Relaxed point defects in Sc2SiO5 (C2/c)

Each is one defect in a periodic cell, named by the atoms that it adds and removes. Nearby atoms may have rearranged, and its site needn't be the most stable one. Unless it was free, the lattice is the bulk crystal's, which may come from another functional.

One interstitial Cu atom (CuO60Sc24Si12, net moment 1 μB), relaxed in r2SCAN with the lattice free:
97
Lattice="-5.1874 0.0299 8.5766 -6.8514 -9.6671 -0.0067 0.0239 -19.3507 -0.0529" pbc="T T T"
Sc -0.634 -17.777 0.034
Sc -0.673 -11.345 0.09
Sc -0.68 -4.879 0.069
O -3.1 -22.048 0.47
O -3.127 -15.563 0.509
O -3.132 -9.125 0.53
O -0.751 -13.541 0.889
O -0.749 -7.091 0.886
O -0.728 -0.701 0.918
O -2.51 -18.084 0.976
O -6.378 -25.988 1.054
O -6.42 -19.513 1.091
O -6.377 -13.14 1.131
Sc -2.702 -20.131 1.221
O -2.511 -11.57 1.22
O -2.523 -5.123 1.199
Sc -2.762 -7.193 1.282
Sc -2.747 -13.654 1.365
O -5.027 -23.579 1.503
O -5.019 -17.157 1.516
Si -3.427 -16.833 1.451
O -5.032 -10.689 1.589
Si -3.455 -10.298 1.604
Si -3.473 -3.856 1.599
O -4.338 -20.329 2.58
Si -5.92 -19.955 2.57
Si -5.93 -13.545 2.65
O -4.374 -7.445 2.636
Si -5.953 -7.073 2.599
O -4.341 -13.858 2.743
Sc -6.766 -16.882 2.844
Sc -6.697 -23.312 2.876
O -2.827 -16.504 2.935
Sc -6.688 -10.45 2.906
O -6.853 -21.226 2.97
O -6.884 -14.819 3.037
O -6.882 -8.365 2.973
O -2.98 -9.825 3.085
O -3.004 -3.398 3.09
O -8.651 -23.09 3.334
O -8.715 -16.696 3.311
O -8.688 -10.246 3.348
O -6.259 -18.782 3.639
O -6.344 -12.361 3.679
O -6.31 -5.91 3.666
Sc -8.625 -27.53 4.115
Sc -8.71 -20.945 4.112
Cu -4.243 -16.527 4.131
Sc -8.768 -14.525 4.146
Sc -3.272 -8.009 4.356
Sc -3.269 -1.575 4.354
Sc -3.187 -14.173 4.637
O -5.721 -23.132 4.797
O -5.75 -10.199 4.804
O -5.893 -16.678 4.923
O -3.326 -18.713 5.146
O -3.356 -12.111 5.219
O -3.362 -5.809 5.161
O -8.941 -25.637 5.303
O -5.084 -20.707 5.439
O -8.982 -19.088 5.373
O -9.034 -12.678 5.419
O -5.116 -7.774 5.494
Sc -5.348 -18.684 5.602
O -5.217 -14.167 5.608
Sc -5.365 -12.099 5.615
Sc -5.35 -5.703 5.576
O -7.617 -21.541 5.836
Si -6.05 -21.959 5.859
O -7.721 -15.079 5.892
Si -6.048 -9.049 5.897
O -7.628 -8.676 5.917
Si -6.152 -15.435 5.968
Si -8.535 -25.172 6.805
Si -8.546 -18.678 6.883
O -6.953 -18.369 6.916
Si -8.577 -12.238 6.922
O -6.985 -5.437 6.942
O -7.002 -11.855 6.966
O -9.518 -23.878 7.055
Sc -9.304 -21.76 7.17
Sc -9.337 -15.315 7.217
Sc -9.317 -8.899 7.22
O -9.486 -17.405 7.288
O -9.524 -10.966 7.312
O -5.675 -15.917 7.432
O -5.548 -9.511 7.367
O -5.599 -3.041 7.407
O -11.279 -28.407 7.574
O -11.316 -15.508 7.609
O -11.282 -21.965 7.651
O -8.929 -19.865 7.921
O -8.948 -13.396 7.993
O -8.945 -6.945 7.958
Sc -11.366 -24.087 8.381
Sc -11.343 -17.69 8.399
Sc -11.324 -11.289 8.473
